Relaxed crystal structures

Ni3SiO5 (P21/m), relaxed in r2SCAN+U:
{"group": "P2_1/m", "cell": {"a": 6.002, "b": 6.005, "c": 6.165, "beta": 116.68}, "sites": [["Ni", "2e", 0.1108, 0.25, 0.3251], ["Ni", "2e", 0.6566, 0.25, 0.3196], ["Ni", "2e", 0.7114, 0.25, 0.886], ["Si", "2e", 0.1792, 0.25, 0.8283], ["O", "2e", 0.2969, 0.25, 0.1334], ["O", "2e", 0.3513, 0.25, 0.6729], ["O", "2e", 0.8666, 0.25, 0.6651], ["O", "4f", 0.1842, 0.5485, 0.8305]]}

Ni3SiO5 (R-3m), relaxed in r2SCAN+U:
{"group": "R-3m", "cell": {"a": 5.772, "c": 70.274}, "sites": [["Ni", "3a", 0, 0, 0], ["Ni", "18h", 0.1705, 0.8295, 0.0324], ["Ni", "18h", 0.8334, 0.1666, 0.067], ["Ni", "18h", 0.4964, 0.5036, 0.1015], ["Ni", "6c", 0, 0, 0.8003], ["Ni", "9d", 0.5, 0, 0.5], ["Si", "6c", 0, 0, 0.6756], ["Si", "6c", 0, 0, 0.4003], ["Si", "6c", 0, 0, 0.1254], ["Si", "6c", 0, 0, 0.4758], ["O", "6c", 0, 0, 0.348], ["O", "18h", 0.8239, 0.1761, 0.0164], ["O", "6c", 0, 0, 0.0492], ["O", "18h", 0.4792, 0.5208, 0.0521], ["O", "6c", 0, 0, 0.7514], ["O", "18h", 0.1874, 0.8126, 0.0818], ["O", "6c", 0, 0, 0.4524], ["O", "18h", 0.8434, 0.1566, 0.1176], ["O", "6c", 0, 0, 0.1491], ["O", "18h", 0.4912, 0.5088, 0.1499]]}

Ni3SiO5 (R-3m), relaxed in r2SCAN+U:
{"group": "R-3m", "cell": {"a": 5.962, "c": 35.354}, "sites": [["Ni", "3a", 0, 0, 0], ["Ni", "9e", 0.5, 0, 0], ["Ni", "6c", 0, 0, 0.1253], ["Ni", "18h", 0.5037, 0.4963, 0.1342], ["Si", "6c", 0, 0, 0.7209], ["Si", "6c", 0, 0, 0.4127], ["O", "6c", 0, 0, 0.3672], ["O", "18h", 0.8132, 0.1868, 0.0339], ["O", "6c", 0, 0, 0.7665], ["O", "18h", 0.1872, 0.8128, 0.0993], ["O", "3b", 0, 0, 0.5], ["O", "9d", 0.5, 0, 0.5]]}

Ni3SiO5 (P21/m), relaxed in r2SCAN+U:
{"group": "P2_1/m", "cell": {"a": 10.073, "b": 5.857, "c": 12.896, "beta": 113.17}, "sites": [["Ni", "2b", 0.5, 0, 0], ["Ni", "2e", 0.7642, 0.25, -0.01], ["Ni", "4f", 0.0985, -0.0023, 0.2005], ["Ni", "2e", 0.3685, 0.25, 0.1953], ["Ni", "2e", 0.8306, 0.75, 0.1921], ["Ni", "2e", 0.1162, 0.25, 0.3978], ["Ni", "2e", 0.6194, 0.25, 0.3956], ["Ni", "4f", 0.3721, -0.006, 0.4008], ["Ni", "4f", 0.8602, -0.0066, 0.3964], ["Si", "2e", 0.1051, 0.25, 0.0305], ["Si", "2e", 0.678, 0.25, 0.1657], ["Si", "2e", 0.5364, 0.75, 0.2481], ["Si", "2e", 0.1142, 0.75, 0.399], ["O", "2e", 0.0386, 0.25, 0.8944], ["O", "2e", 0.9832, 0.25, 0.086], ["O", "4f", 0.2069, 0.0297, 0.0915], ["O", "2e", 0.7424, 0.25, 0.3016], ["O", "2e", 0.4995, 0.25, 0.1091], ["O", "4f", 0.7182, 0.029, 0.1057], ["O", "2e", 0.4652, 0.75, 0.108], ["O", "2e", 0.7166, 0.75, 0.295], ["O", "4f", 0.4868, 0.9839, 0.2955], ["O", "2e", 0.2146, 0.75, 0.3124], ["O", "4f", 0.9954, 0.9658, 0.3131], ["O", "2e", 0.2358, 0.25, 0.2983], ["O", "2e", 0.0074, 0.75, 0.4918], ["O", "4f", 0.2275, 0.9675, 0.4867], ["O", "2e", 0.4942, 0.75, 0.5106]]}

Ni3SiO5 (P-1), relaxed in r2SCAN+U:
{"group": "P-1", "cell": {"a": 5.785, "b": 8.122, "c": 7.586, "alpha": 74.95, "beta": 79.13, "gamma": 91.3}, "sites": [["Ni", "1c", 0, 0.5, 0], ["Ni", "1e", 0.5, 0.5, 0], ["Ni", "2i", 0.6998, 0.1871, 0.2008], ["Ni", "2i", 0.1984, 0.7156, 0.196], ["Ni", "2i", 0.8962, 0.9051, 0.3926], ["Ni", "2i", 0.4006, 0.9052, 0.3862], ["Ni", "2i", 0.4021, 0.397, 0.4006], ["Si", "2i", 0.9047, 0.3943, 0.3948], ["Si", "2i", 0.2466, 0.1342, 0.0014], ["O", "2i", 0.1989, 0.9686, 0.1863], ["O", "2i", 0.2966, 0.062, 0.8146], ["O", "2i", 0.0129, 0.2451, 0.0002], ["O", "2i", 0.4851, 0.2538, 0], ["O", "2i", 0.168, 0.4615, 0.2186], ["O", "2i", 0.7258, 0.4334, 0.2202], ["O", "2i", 0.9011, 0.1716, 0.4101], ["O", "2i", 0.9213, 0.6314, 0.424], ["O", "2i", 0.4084, 0.1471, 0.4147], ["O", "2i", 0.3538, 0.6397, 0.429]]}

Ni3SiO5 (P21/m), relaxed in r2SCAN+U:
{"group": "P2_1/m", "cell": {"a": 9.996, "b": 5.764, "c": 11.947, "beta": 98.43}, "sites": [["Ni", "2a", 0, 0, 0], ["Ni", "2e", 0.258, 0.25, -0.0013], ["Ni", "2e", 0.9492, 0.25, 0.2017], ["Ni", "2e", 0.4512, 0.25, 0.1978], ["Ni", "4f", 0.2075, -0.0054, 0.2039], ["Ni", "4f", 0.6949, -0.0037, 0.1969], ["Ni", "4f", 0.9004, -0.0047, 0.4033], ["Ni", "2e", 0.6383, 0.25, 0.409], ["Ni", "2e", 0.1579, 0.75, 0.3979], ["Si", "2e", 0.4217, 0.75, 0.049], ["Si", "2e", 0.9506, 0.75, 0.2001], ["Si", "2e", 0.4814, 0.75, 0.3446], ["Si", "2e", 0.3167, 0.25, 0.4495], ["O", "2e", 0.4004, 0.75, 0.9089], ["O", "2e", 0.5856, 0.75, 0.0963], ["O", "4f", 0.3535, 0.9854, 0.0973], ["O", "2e", 0.0831, 0.75, 0.1128], ["O", "4f", 0.8616, 0.9695, 0.1117], ["O", "2e", 0.108, 0.25, 0.1026], ["O", "2e", 0.8179, 0.75, 0.2854], ["O", "4f", 0.0397, 0.9701, 0.2864], ["O", "2e", 0.7895, 0.25, 0.3023], ["O", "2e", 0.3181, 0.75, 0.3059], ["O", "4f", 0.5473, 0.9903, 0.3021], ["O", "2e", 0.3063, 0.25, 0.311], ["O", "2e", 0.5195, 0.75, 0.487], ["O", "4f", 0.2549, 0.0125, 0.4963], ["O", "2e", 0.9864, 0.25, 0.505]]}

Ni3SiO5 (Pnma), relaxed in r2SCAN+U:
{"group": "Pnma", "cell": {"a": 8.763, "b": 6.495, "c": 6.551}, "sites": [["Ni", "4c", 0.0555, 0.25, 0.2366], ["Ni", "8d", 0.244, 0.5185, 0.9784], ["Si", "4c", 0.4988, 0.25, 0.7491], ["O", "4c", 0.0997, 0.25, 0.544], ["O", "4c", 0.1198, 0.25, 0.9391], ["O", "4c", 0.33, 0.25, 0.2906], ["O", "8d", 0.1133, 0.5513, 0.2374]]}
